Relaxed structures from a DFT study of the reaction In (adatom) + Si (top layer) → In (top layer) + Si (adatom) (incorporation of an adatom) on clean Si(001)-2×1

They can include metastable forms and reference structures, such as a clean host or a free molecule. Learned potentials proposed many of the starting structures, and made any amorphous part.

A slab (H32InSi112, net moment 1 μB), relaxed in r2SCAN+rVV10 with the first 64 atoms held:
145
Lattice="15.3748 0 0 0 15.3748 0 0 0 25" pbc="T T F"
H 1.922 0.789 6
H 5.766 0.789 6
H 9.609 0.789 6
H 13.453 0.789 6
H 1.922 3.055 6
H 5.766 3.055 6
H 9.609 3.055 6
H 13.453 3.055 6
H 1.922 4.633 6
H 5.766 4.633 6
H 9.609 4.633 6
H 13.453 4.633 6
H 1.922 6.899 6
H 5.766 6.899 6
H 9.609 6.899 6
H 13.453 6.899 6
H 1.922 8.476 6
H 5.766 8.476 6
H 9.609 8.476 6
H 13.453 8.476 6
H 1.922 10.742 6
H 5.766 10.742 6
H 9.609 10.742 6
H 13.453 10.742 6
H 1.922 12.32 6
H 5.766 12.32 6
H 9.609 12.32 6
H 13.453 12.32 6
H 1.922 14.586 6
H 5.766 14.586 6
H 9.609 14.586 6
H 13.453 14.586 6
Si 1.922 1.922 6.968
Si 5.766 1.922 6.968
Si 9.609 1.922 6.968
Si 13.453 1.922 6.968
Si 1.922 5.766 6.968
Si 5.766 5.766 6.968
Si 9.609 5.766 6.968
Si 13.453 5.766 6.968
Si 1.922 9.609 6.968
Si 5.766 9.609 6.968
Si 9.609 9.609 6.968
Si 13.453 9.609 6.968
Si 1.922 13.453 6.968
Si 5.766 13.453 6.968
Si 9.609 13.453 6.968
Si 13.453 13.453 6.968
Si 0 1.922 8.327
Si 3.844 1.922 8.327
Si 7.687 1.922 8.327
Si 11.531 1.922 8.327
Si 0 5.766 8.327
Si 3.844 5.766 8.327
Si 7.687 5.766 8.327
Si 11.531 5.766 8.327
Si 0 9.609 8.327
Si 3.844 9.609 8.327
Si 7.687 9.609 8.327
Si 11.531 9.609 8.327
Si 0 13.453 8.327
Si 3.844 13.453 8.327
Si 7.687 13.453 8.327
Si 11.531 13.453 8.327
Si 3.889 0.003 9.675
Si 7.678 0.003 9.679
Si 3.858 3.843 9.684
Si 7.627 3.844 9.679
Si 11.552 3.844 9.689
Si 15.313 3.844 9.684
Si 3.889 7.684 9.675
Si 7.677 7.684 9.679
Si 11.596 7.69 9.694
Si 15.345 7.689 9.692
Si 3.853 11.531 9.678
Si 7.636 11.531 9.674
Si 11.568 11.531 9.683
Si 15.308 11.531 9.686
Si 11.597 15.372 9.693
Si 15.346 15.373 9.693
Si 1.893 3.843 10.944
Si 9.579 3.844 10.94
Si 1.939 7.69 10.946
Si 1.888 11.531 10.942
Si 9.598 11.531 10.924
Si 1.94 15.371 10.948
Si 9.639 0.002 10.953
Si 9.638 7.687 10.953
Si 5.786 0.028 11.103
Si 5.739 3.843 11.132
Si 5.786 7.658 11.103
Si 5.742 11.531 11.11
Si 13.43 3.843 11.151
Si 13.478 7.707 11.175
Si 13.433 11.531 11.167
Si 13.477 15.355 11.176
Si 1.924 1.921 12.27
Si 9.61 1.928 12.276
Si 1.924 5.766 12.268
Si 9.61 5.761 12.275
Si 1.913 9.612 12.267
Si 9.654 9.624 12.254
Si 1.912 13.449 12.267
Si 9.654 13.44 12.253
Si 5.767 1.928 12.54
Si 5.767 5.758 12.541
Si 5.741 9.583 12.475
Si 5.74 13.478 12.476
Si 13.464 1.919 12.564
Si 13.464 5.767 12.564
Si 13.462 9.633 12.611
Si 13.461 13.428 12.612
Si 3.737 9.504 13.733
Si 7.77 9.63 13.685
Si 7.77 13.431 13.685
Si 3.737 13.557 13.734
Si 3.748 1.816 13.796
Si 11.429 1.826 13.811
Si 0.123 2.017 13.818
Si 7.786 2.047 13.804
Si 7.787 5.639 13.804
Si 0.124 5.669 13.817
Si 3.747 5.871 13.794
Si 11.428 5.862 13.809
Si 11.387 9.568 13.843
Si 11.386 13.494 13.842
Si 0.149 9.751 13.861
Si 0.148 13.309 13.861
Si 8.691 0.033 14.52
Si 2.866 3.844 14.538
Si 10.531 3.844 14.548
Si 1.022 7.704 14.539
Si 8.691 7.653 14.521
Si 1.02 15.357 14.54
Si 3.157 11.53 14.797
Si 8.254 11.53 15.001
Si 10.707 11.531 14.984
Si 3.26 7.707 15.226
Si 10.896 7.693 15.23
Si 3.259 15.354 15.225
Si 10.896 15.369 15.229
Si 0.647 3.844 15.263
Si 8.303 3.843 15.278
Si 0.753 11.53 15.38
In 5.649 11.531 15.982

A slab (H32InSi112, net moment 1 μB), relaxed in r2SCAN+rVV10 with the first 64 atoms held:
145
Lattice="15.3748 0 0 0 15.3748 0 0 0 25" pbc="T T F"
H 1.922 0.789 6
H 5.766 0.789 6
H 9.609 0.789 6
H 13.453 0.789 6
H 1.922 3.055 6
H 5.766 3.055 6
H 9.609 3.055 6
H 13.453 3.055 6
H 1.922 4.633 6
H 5.766 4.633 6
H 9.609 4.633 6
H 13.453 4.633 6
H 1.922 6.899 6
H 5.766 6.899 6
H 9.609 6.899 6
H 13.453 6.899 6
H 1.922 8.476 6
H 5.766 8.476 6
H 9.609 8.476 6
H 13.453 8.476 6
H 1.922 10.742 6
H 5.766 10.742 6
H 9.609 10.742 6
H 13.453 10.742 6
H 1.922 12.32 6
H 5.766 12.32 6
H 9.609 12.32 6
H 13.453 12.32 6
H 1.922 14.586 6
H 5.766 14.586 6
H 9.609 14.586 6
H 13.453 14.586 6
Si 1.922 1.922 6.968
Si 5.766 1.922 6.968
Si 9.609 1.922 6.968
Si 13.453 1.922 6.968
Si 1.922 5.766 6.968
Si 5.766 5.766 6.968
Si 9.609 5.766 6.968
Si 13.453 5.766 6.968
Si 1.922 9.609 6.968
Si 5.766 9.609 6.968
Si 9.609 9.609 6.968
Si 13.453 9.609 6.968
Si 1.922 13.453 6.968
Si 5.766 13.453 6.968
Si 9.609 13.453 6.968
Si 13.453 13.453 6.968
Si 0 1.922 8.327
Si 3.844 1.922 8.327
Si 7.687 1.922 8.327
Si 11.531 1.922 8.327
Si 0 5.766 8.327
Si 3.844 5.766 8.327
Si 7.687 5.766 8.327
Si 11.531 5.766 8.327
Si 0 9.609 8.327
Si 3.844 9.609 8.327
Si 7.687 9.609 8.327
Si 11.531 9.609 8.327
Si 0 13.453 8.327
Si 3.844 13.453 8.327
Si 7.687 13.453 8.327
Si 11.531 13.453 8.327
Si 7.628 0 9.68
Si 11.553 -0.001 9.689
Si 3.898 3.845 9.69
Si 7.666 3.845 9.688
Si 11.595 3.844 9.683
Si 15.366 3.844 9.693
Si 3.863 7.686 9.681
Si 7.627 7.684 9.675
Si 11.549 7.685 9.684
Si 15.314 7.683 9.679
Si 3.897 11.533 9.681
Si 7.671 11.534 9.68
Si 11.589 11.534 9.68
Si 15.348 11.536 9.68
Si 3.86 15.373 9.686
Si 15.32 15.372 9.689
Si 9.581 -0.001 10.941
Si 9.639 3.845 10.941
Si 1.893 7.661 10.936
Si 9.579 7.682 10.935
Si 1.936 11.538 10.936
Si 9.636 11.532 10.941
Si 1.952 3.851 10.972
Si 1.898 15.366 10.957
Si 5.742 0.006 11.135
Si 13.482 3.841 11.143
Si 5.788 3.85 11.146
Si 5.747 7.676 11.129
Si 13.427 7.683 11.138
Si 5.793 11.54 11.127
Si 13.473 11.539 11.139
Si 13.432 0 11.15
Si 1.894 9.599 12.211
Si 1.928 1.913 12.278
Si 9.614 1.922 12.266
Si 1.969 5.774 12.306
Si 9.607 5.768 12.272
Si 9.602 9.604 12.256
Si 1.93 13.438 12.292
Si 9.613 13.453 12.271
Si 5.769 1.924 12.547
Si 5.761 9.612 12.507
Si 13.416 9.612 12.533
Si 5.78 13.46 12.538
Si 13.463 1.924 12.561
Si 5.75 5.768 12.561
Si 13.444 5.765 12.551
Si 13.458 13.452 12.564
Si 0.086 9.571 13.748
Si 3.696 9.595 13.663
Si 0.121 1.814 13.815
Si 7.797 1.824 13.797
Si 3.749 2.029 13.809
Si 11.428 2.029 13.803
Si 11.417 5.663 13.814
Si 0.106 5.801 13.793
Si 3.741 5.761 13.841
Si 7.782 5.881 13.799
Si 7.776 9.512 13.779
Si 11.401 9.714 13.803
Si 11.424 13.344 13.813
Si 3.771 13.362 13.809
Si 0.112 13.574 13.831
Si 7.796 13.57 13.803
Si 10.54 0.001 14.539
Si 8.675 3.856 14.537
Si 1.001 11.548 14.537
Si 8.656 11.535 14.544
Si 2.864 0.008 14.554
Si 1.045 3.819 14.552
Si 10.517 7.689 14.552
Si 0.907 7.707 14.912
Si 3.273 7.728 15.079
Si 3.253 11.453 15.117
Si 3.26 3.87 15.227
Si 0.642 0.009 15.277
Si 8.316 0.011 15.26
Si 10.898 3.843 15.263
Si 8.273 7.706 15.255
Si 10.885 11.527 15.266
In 5.024 9.458 16.482

A slab (H32InSi112, net moment 1 μB), relaxed in r2SCAN+rVV10 with the first 64 atoms held:
145
Lattice="15.3748 0 0 0 15.3748 0 0 0 25" pbc="T T F"
H 1.922 0.789 6
H 5.766 0.789 6
H 9.609 0.789 6
H 13.453 0.789 6
H 1.922 3.055 6
H 5.766 3.055 6
H 9.609 3.055 6
H 13.453 3.055 6
H 1.922 4.633 6
H 5.766 4.633 6
H 9.609 4.633 6
H 13.453 4.633 6
H 1.922 6.899 6
H 5.766 6.899 6
H 9.609 6.899 6
H 13.453 6.899 6
H 1.922 8.476 6
H 5.766 8.476 6
H 9.609 8.476 6
H 13.453 8.476 6
H 1.922 10.742 6
H 5.766 10.742 6
H 9.609 10.742 6
H 13.453 10.742 6
H 1.922 12.32 6
H 5.766 12.32 6
H 9.609 12.32 6
H 13.453 12.32 6
H 1.922 14.586 6
H 5.766 14.586 6
H 9.609 14.586 6
H 13.453 14.586 6
Si 1.922 1.922 6.968
Si 5.766 1.922 6.968
Si 9.609 1.922 6.968
Si 13.453 1.922 6.968
Si 1.922 5.766 6.968
Si 5.766 5.766 6.968
Si 9.609 5.766 6.968
Si 13.453 5.766 6.968
Si 1.922 9.609 6.968
Si 5.766 9.609 6.968
Si 9.609 9.609 6.968
Si 13.453 9.609 6.968
Si 1.922 13.453 6.968
Si 5.766 13.453 6.968
Si 9.609 13.453 6.968
Si 13.453 13.453 6.968
Si 0 1.922 8.327
Si 3.844 1.922 8.327
Si 7.687 1.922 8.327
Si 11.531 1.922 8.327
Si 0 5.766 8.327
Si 3.844 5.766 8.327
Si 7.687 5.766 8.327
Si 11.531 5.766 8.327
Si 0 9.609 8.327
Si 3.844 9.609 8.327
Si 7.687 9.609 8.327
Si 11.531 9.609 8.327
Si 0 13.453 8.327
Si 3.844 13.453 8.327
Si 7.687 13.453 8.327
Si 11.531 13.453 8.327
Si 3.903 0 9.68
Si 15.353 0 9.688
Si 3.865 3.845 9.689
Si 7.633 3.845 9.69
Si 11.539 3.844 9.694
Si 15.311 3.844 9.684
Si 3.905 7.684 9.675
Si 7.668 7.686 9.681
Si 11.593 7.683 9.678
Si 15.358 7.686 9.684
Si 3.861 11.534 9.68
Si 7.633 11.533 9.681
Si 11.557 11.536 9.68
Si 15.317 11.534 9.68
Si 7.672 15.373 9.687
Si 11.586 15.372 9.689
Si 1.95 0.001 10.94
Si 1.891 3.845 10.942
Si 1.953 7.684 10.935
Si 9.639 7.66 10.934
Si 1.895 11.532 10.94
Si 9.594 11.537 10.937
Si 9.579 3.85 10.973
Si 9.634 15.364 10.958
Si 5.789 0.006 11.135
Si 13.474 0.002 11.15
Si 13.423 3.843 11.143
Si 5.744 3.851 11.147
Si 5.784 7.676 11.129
Si 13.479 7.684 11.138
Si 5.739 11.54 11.127
Si 13.433 11.54 11.138
Si 9.637 9.597 12.21
Si 1.918 1.923 12.268
Si 9.604 1.911 12.28
Si 1.924 5.769 12.271
Si 9.562 5.774 12.306
Si 1.93 9.605 12.258
Si 9.602 13.435 12.293
Si 1.916 13.454 12.268
Si 5.762 1.923 12.547
Si 5.772 9.611 12.508
Si 13.487 9.613 12.532
Si 5.751 13.46 12.539
Si 13.443 1.925 12.561
Si 5.782 5.769 12.562
Si 13.461 5.767 12.552
Si 13.448 13.454 12.563
Si 7.837 9.591 13.665
Si 11.443 9.571 13.747
Si 3.735 1.822 13.8
Si 11.412 1.815 13.816
Si 0.102 2.031 13.806
Si 7.781 2.027 13.81
Si 0.114 5.665 13.813
Si 7.792 5.767 13.842
Si 11.424 5.805 13.794
Si 3.748 5.879 13.797
Si 3.757 9.51 13.782
Si 0.128 9.714 13.802
Si 0.108 13.347 13.809
Si 7.76 13.362 13.809
Si 3.733 13.57 13.8
Si 11.42 13.577 13.832
Si 0.991 0.004 14.541
Si 2.857 3.855 14.538
Si 2.873 11.533 14.539
Si 10.532 11.551 14.535
Si 8.668 0.007 14.555
Si 10.49 3.821 14.551
Si 1.014 7.69 14.551
Si 10.631 7.71 14.925
Si 8.262 7.729 15.088
Si 8.281 11.452 15.114
Si 8.274 3.871 15.22
Si 3.216 0.009 15.262
Si 10.893 0.011 15.28
Si 0.634 3.845 15.263
Si 3.258 7.704 15.255
Si 0.646 11.529 15.261
In 6.525 9.474 16.496

A slab (H32InSi112, net moment 1 μB), relaxed in r2SCAN+rVV10 with the first 64 atoms held:
145
Lattice="15.3748 0 0 0 15.3748 0 0 0 25" pbc="T T F"
H 1.922 0.789 6
H 5.766 0.789 6
H 9.609 0.789 6
H 13.453 0.789 6
H 1.922 3.055 6
H 5.766 3.055 6
H 9.609 3.055 6
H 13.453 3.055 6
H 1.922 4.633 6
H 5.766 4.633 6
H 9.609 4.633 6
H 13.453 4.633 6
H 1.922 6.899 6
H 5.766 6.899 6
H 9.609 6.899 6
H 13.453 6.899 6
H 1.922 8.476 6
H 5.766 8.476 6
H 9.609 8.476 6
H 13.453 8.476 6
H 1.922 10.742 6
H 5.766 10.742 6
H 9.609 10.742 6
H 13.453 10.742 6
H 1.922 12.32 6
H 5.766 12.32 6
H 9.609 12.32 6
H 13.453 12.32 6
H 1.922 14.586 6
H 5.766 14.586 6
H 9.609 14.586 6
H 13.453 14.586 6
Si 1.922 1.922 6.968
Si 5.766 1.922 6.968
Si 9.609 1.922 6.968
Si 13.453 1.922 6.968
Si 1.922 5.766 6.968
Si 5.766 5.766 6.968
Si 9.609 5.766 6.968
Si 13.453 5.766 6.968
Si 1.922 9.609 6.968
Si 5.766 9.609 6.968
Si 9.609 9.609 6.968
Si 13.453 9.609 6.968
Si 1.922 13.453 6.968
Si 5.766 13.453 6.968
Si 9.609 13.453 6.968
Si 13.453 13.453 6.968
Si 0 1.922 8.327
Si 3.844 1.922 8.327
Si 7.687 1.922 8.327
Si 11.531 1.922 8.327
Si 0 5.766 8.327
Si 3.844 5.766 8.327
Si 7.687 5.766 8.327
Si 11.531 5.766 8.327
Si 0 9.609 8.327
Si 3.844 9.609 8.327
Si 7.687 9.609 8.327
Si 11.531 9.609 8.327
Si 0 13.453 8.327
Si 3.844 13.453 8.327
Si 7.687 13.453 8.327
Si 11.531 13.453 8.327
Si 3.858 0 9.684
Si 7.627 0 9.679
Si 11.552 0 9.689
Si 15.313 0 9.684
Si 3.889 3.84 9.675
Si 7.678 3.841 9.679
Si 11.596 3.846 9.694
Si 15.345 3.846 9.692
Si 3.853 7.687 9.678
Si 7.636 7.687 9.674
Si 11.568 7.687 9.683
Si 15.308 7.687 9.686
Si 3.889 11.534 9.675
Si 7.678 11.534 9.68
Si 11.597 11.528 9.693
Si 15.346 11.529 9.693
Si 1.893 0 10.944
Si 9.579 0.001 10.94
Si 1.939 3.847 10.946
Si 1.888 7.687 10.941
Si 9.598 7.688 10.924
Si 1.94 11.528 10.947
Si 9.638 3.843 10.953
Si 9.639 11.533 10.952
Si 5.74 -0.001 11.132
Si 5.786 3.815 11.103
Si 5.742 7.687 11.11
Si 5.786 11.559 11.103
Si 13.43 0 11.151
Si 13.477 3.863 11.175
Si 13.433 7.687 11.167
Si 13.477 11.511 11.176
Si 1.924 1.922 12.268
Si 9.609 1.917 12.275
Si 1.913 5.768 12.267
Si 9.655 5.78 12.254
Si 1.912 9.605 12.267
Si 9.655 9.596 12.253
Si 1.924 13.453 12.27
Si 9.61 13.459 12.276
Si 5.768 1.915 12.541
Si 5.741 5.739 12.475
Si 5.74 9.634 12.475
Si 5.768 13.459 12.54
Si 13.464 1.924 12.564
Si 13.462 5.789 12.611
Si 13.461 9.585 12.612
Si 13.464 13.45 12.564
Si 3.737 5.661 13.733
Si 7.77 5.786 13.684
Si 7.77 9.588 13.684
Si 3.737 9.714 13.734
Si 0.124 1.825 13.817
Si 7.787 1.795 13.805
Si 3.747 2.028 13.794
Si 11.428 2.018 13.809
Si 11.387 5.724 13.843
Si 11.386 9.651 13.843
Si 3.748 13.348 13.796
Si 11.429 13.357 13.811
Si 0.123 13.548 13.818
Si 7.787 13.578 13.804
Si 0.149 5.908 13.861
Si 0.148 9.465 13.861
Si 2.866 0 14.538
Si 10.531 0 14.547
Si 8.691 3.809 14.521
Si 1.023 3.86 14.538
Si 1.02 11.513 14.539
Si 8.691 11.564 14.521
Si 3.157 7.687 14.797
Si 8.254 7.687 15
Si 10.707 7.687 14.985
Si 10.896 3.849 15.231
Si 3.261 3.864 15.226
Si 3.259 11.511 15.225
Si 10.896 11.525 15.23
Si 0.647 0 15.262
Si 8.304 -0.001 15.278
Si 0.753 7.686 15.38
In 5.649 7.688 15.98

A slab (H32InSi112, net moment 1 μB), relaxed in r2SCAN+rVV10 with the first 64 atoms held:
145
Lattice="15.3748 0 0 0 15.3748 0 0 0 25" pbc="T T F"
H 1.922 0.789 6
H 5.766 0.789 6
H 9.609 0.789 6
H 13.453 0.789 6
H 1.922 3.055 6
H 5.766 3.055 6
H 9.609 3.055 6
H 13.453 3.055 6
H 1.922 4.633 6
H 5.766 4.633 6
H 9.609 4.633 6
H 13.453 4.633 6
H 1.922 6.899 6
H 5.766 6.899 6
H 9.609 6.899 6
H 13.453 6.899 6
H 1.922 8.476 6
H 5.766 8.476 6
H 9.609 8.476 6
H 13.453 8.476 6
H 1.922 10.742 6
H 5.766 10.742 6
H 9.609 10.742 6
H 13.453 10.742 6
H 1.922 12.32 6
H 5.766 12.32 6
H 9.609 12.32 6
H 13.453 12.32 6
H 1.922 14.586 6
H 5.766 14.586 6
H 9.609 14.586 6
H 13.453 14.586 6
Si 1.922 1.922 6.968
Si 5.766 1.922 6.968
Si 9.609 1.922 6.968
Si 13.453 1.922 6.968
Si 1.922 5.766 6.968
Si 5.766 5.766 6.968
Si 9.609 5.766 6.968
Si 13.453 5.766 6.968
Si 1.922 9.609 6.968
Si 5.766 9.609 6.968
Si 9.609 9.609 6.968
Si 13.453 9.609 6.968
Si 1.922 13.453 6.968
Si 5.766 13.453 6.968
Si 9.609 13.453 6.968
Si 13.453 13.453 6.968
Si 0 1.922 8.327
Si 3.844 1.922 8.327
Si 7.687 1.922 8.327
Si 11.531 1.922 8.327
Si 0 5.766 8.327
Si 3.844 5.766 8.327
Si 7.687 5.766 8.327
Si 11.531 5.766 8.327
Si 0 9.609 8.327
Si 3.844 9.609 8.327
Si 7.687 9.609 8.327
Si 11.531 9.609 8.327
Si 0 13.453 8.327
Si 3.844 13.453 8.327
Si 7.687 13.453 8.327
Si 11.531 13.453 8.327
Si 3.854 0.003 9.68
Si 7.642 0.003 9.675
Si 3.905 3.844 9.679
Si 7.673 3.844 9.684
Si 11.592 3.844 9.684
Si 15.354 3.844 9.688
Si 3.854 7.684 9.68
Si 7.642 7.684 9.675
Si 11.559 7.689 9.693
Si 15.309 7.69 9.693
Si 3.895 11.531 9.674
Si 7.678 11.531 9.679
Si 11.597 11.531 9.686
Si 15.338 11.531 9.683
Si 11.56 15.373 9.692
Si 15.309 15.372 9.693
Si 1.952 3.843 10.939
Si 9.638 3.844 10.944
Si 9.591 7.691 10.948
Si 1.933 11.531 10.924
Si 9.643 11.532 10.942
Si 9.592 15.372 10.947
Si 1.893 0.001 10.953
Si 1.892 7.685 10.952
Si 5.745 0.029 11.103
Si 5.792 3.844 11.132
Si 5.745 7.659 11.103
Si 5.789 11.532 11.11
Si 13.475 3.844 11.151
Si 13.429 7.707 11.176
Si 13.473 11.531 11.166
Si 13.428 15.356 11.175
Si 1.92 1.926 12.275
Si 9.606 1.922 12.268
Si 1.92 5.759 12.275
Si 9.606 5.766 12.27
Si 1.877 9.623 12.253
Si 9.62 9.613 12.267
Si 1.877 13.438 12.254
Si 9.619 13.45 12.267
Si 5.764 1.929 12.541
Si 5.764 5.759 12.54
Si 5.791 9.584 12.476
Si 5.791 13.479 12.475
Si 13.442 1.92 12.564
Si 13.441 5.768 12.564
Si 13.445 9.633 12.611
Si 13.444 13.429 12.611
Si 7.795 9.505 13.734
Si 3.762 9.63 13.684
Si 3.761 13.432 13.684
Si 7.795 13.558 13.734
Si 0.103 1.826 13.811
Si 7.784 1.816 13.794
Si 3.744 2.048 13.804
Si 11.407 2.018 13.817
Si 3.744 5.64 13.803
Si 11.408 5.67 13.818
Si 0.102 5.86 13.811
Si 7.783 5.872 13.797
Si 0.145 9.567 13.842
Si 0.144 13.495 13.843
Si 11.383 9.752 13.862
Si 11.383 13.311 13.862
Si 2.839 0.035 14.52
Si 1.001 3.843 14.55
Si 8.662 3.844 14.54
Si 2.84 7.654 14.52
Si 10.511 7.705 14.541
Si 10.509 15.358 14.539
Si 8.375 11.532 14.799
Si 0.824 11.531 14.984
Si 3.278 11.532 15
Si 0.635 7.693 15.229
Si 8.272 7.708 15.226
Si 0.634 15.369 15.231
Si 8.271 15.355 15.227
Si 3.23 3.844 15.277
Si 10.882 3.844 15.262
Si 10.779 11.532 15.381
In 5.883 11.53 15.978

A slab (H32InSi112, net moment 1 μB), relaxed in r2SCAN+rVV10 with the first 64 atoms held:
145
Lattice="15.3748 0 0 0 15.3748 0 0 0 25" pbc="T T F"
H 1.922 0.789 6
H 5.766 0.789 6
H 9.609 0.789 6
H 13.453 0.789 6
H 1.922 3.055 6
H 5.766 3.055 6
H 9.609 3.055 6
H 13.453 3.055 6
H 1.922 4.633 6
H 5.766 4.633 6
H 9.609 4.633 6
H 13.453 4.633 6
H 1.922 6.899 6
H 5.766 6.899 6
H 9.609 6.899 6
H 13.453 6.899 6
H 1.922 8.476 6
H 5.766 8.476 6
H 9.609 8.476 6
H 13.453 8.476 6
H 1.922 10.742 6
H 5.766 10.742 6
H 9.609 10.742 6
H 13.453 10.742 6
H 1.922 12.32 6
H 5.766 12.32 6
H 9.609 12.32 6
H 13.453 12.32 6
H 1.922 14.586 6
H 5.766 14.586 6
H 9.609 14.586 6
H 13.453 14.586 6
Si 1.922 1.922 6.968
Si 5.766 1.922 6.968
Si 9.609 1.922 6.968
Si 13.453 1.922 6.968
Si 1.922 5.766 6.968
Si 5.766 5.766 6.968
Si 9.609 5.766 6.968
Si 13.453 5.766 6.968
Si 1.922 9.609 6.968
Si 5.766 9.609 6.968
Si 9.609 9.609 6.968
Si 13.453 9.609 6.968
Si 1.922 13.453 6.968
Si 5.766 13.453 6.968
Si 9.609 13.453 6.968
Si 13.453 13.453 6.968
Si 0 1.922 8.327
Si 3.844 1.922 8.327
Si 7.687 1.922 8.327
Si 11.531 1.922 8.327
Si 0 5.766 8.327
Si 3.844 5.766 8.327
Si 7.687 5.766 8.327
Si 11.531 5.766 8.327
Si 0 9.609 8.327
Si 3.844 9.609 8.327
Si 7.687 9.609 8.327
Si 11.531 9.609 8.327
Si 0 13.453 8.327
Si 3.844 13.453 8.327
Si 7.687 13.453 8.327
Si 11.531 13.453 8.327
Si 3.903 0.002 9.68
Si 7.668 0 9.685
Si 15.352 0 9.684
Si 3.862 3.845 9.69
Si 7.629 3.845 9.688
Si 11.542 3.845 9.689
Si 15.309 3.845 9.682
Si 3.902 7.683 9.674
Si 7.673 7.685 9.682
Si 11.593 7.685 9.683
Si 15.357 7.686 9.683
Si 3.861 11.533 9.681
Si 7.641 11.531 9.685
Si 11.561 11.534 9.679
Si 15.314 11.532 9.681
Si 11.58 15.371 9.691
Si 1.948 0.002 10.937
Si 1.888 3.845 10.941
Si 1.953 7.686 10.937
Si 9.637 7.669 10.943
Si 1.894 11.532 10.94
Si 9.603 11.533 10.944
Si 9.578 3.85 10.959
Si 9.622 15.367 10.961
Si 5.789 0.011 11.136
Si 13.474 0.001 11.142
Si 5.742 3.847 11.148
Si 13.422 3.849 11.142
Si 5.785 7.67 11.123
Si 13.483 7.686 11.14
Si 5.743 11.537 11.128
Si 13.434 11.533 11.143
Si 9.713 9.602 12.23
Si 1.919 1.922 12.267
Si 9.605 1.921 12.276
Si 1.921 5.768 12.27
Si 9.605 5.766 12.296
Si 1.929 9.608 12.263
Si 9.629 13.436 12.287
Si 1.918 13.456 12.264
Si 13.449 1.925 12.546
Si 5.739 9.599 12.503
Si 13.464 9.607 12.543
Si 5.744 13.46 12.536
Si 5.767 1.925 12.558
Si 5.772 5.769 12.564
Si 13.443 5.77 12.554
Si 13.449 13.456 12.553
Si 7.824 9.619 13.623
Si 3.733 1.82 13.802
Si 11.423 1.836 13.798
Si 0.101 2.028 13.8
Si 7.793 2.05 13.818
Si 0.101 5.664 13.803
Si 7.801 5.682 13.821
Si 3.738 5.874 13.804
Si 11.425 5.898 13.826
Si 3.741 9.499 13.801
Si 11.451 9.5 13.793
Si 0.115 9.713 13.797
Si 0.105 13.347 13.8
Si 7.769 13.431 13.786
Si 11.421 13.534 13.803
Si 3.729 13.571 13.802
Si 0.988 0.002 14.537
Si 2.843 3.848 14.535
Si 10.549 3.869 14.539
Si 0.996 7.686 14.543
Si 2.859 11.534 14.527
Si 8.715 0.045 14.552
Si 8.607 7.688 14.735
Si 10.841 11.506 14.822
Si 8.467 11.495 14.931
Si 10.93 0.005 15.233
Si 3.213 0.008 15.267
Si 0.62 3.845 15.257
Si 8.329 3.861 15.26
Si 3.228 7.688 15.268
Si 10.955 7.721 15.297
Si 0.639 11.529 15.251
In 7.887 9.489 16.674
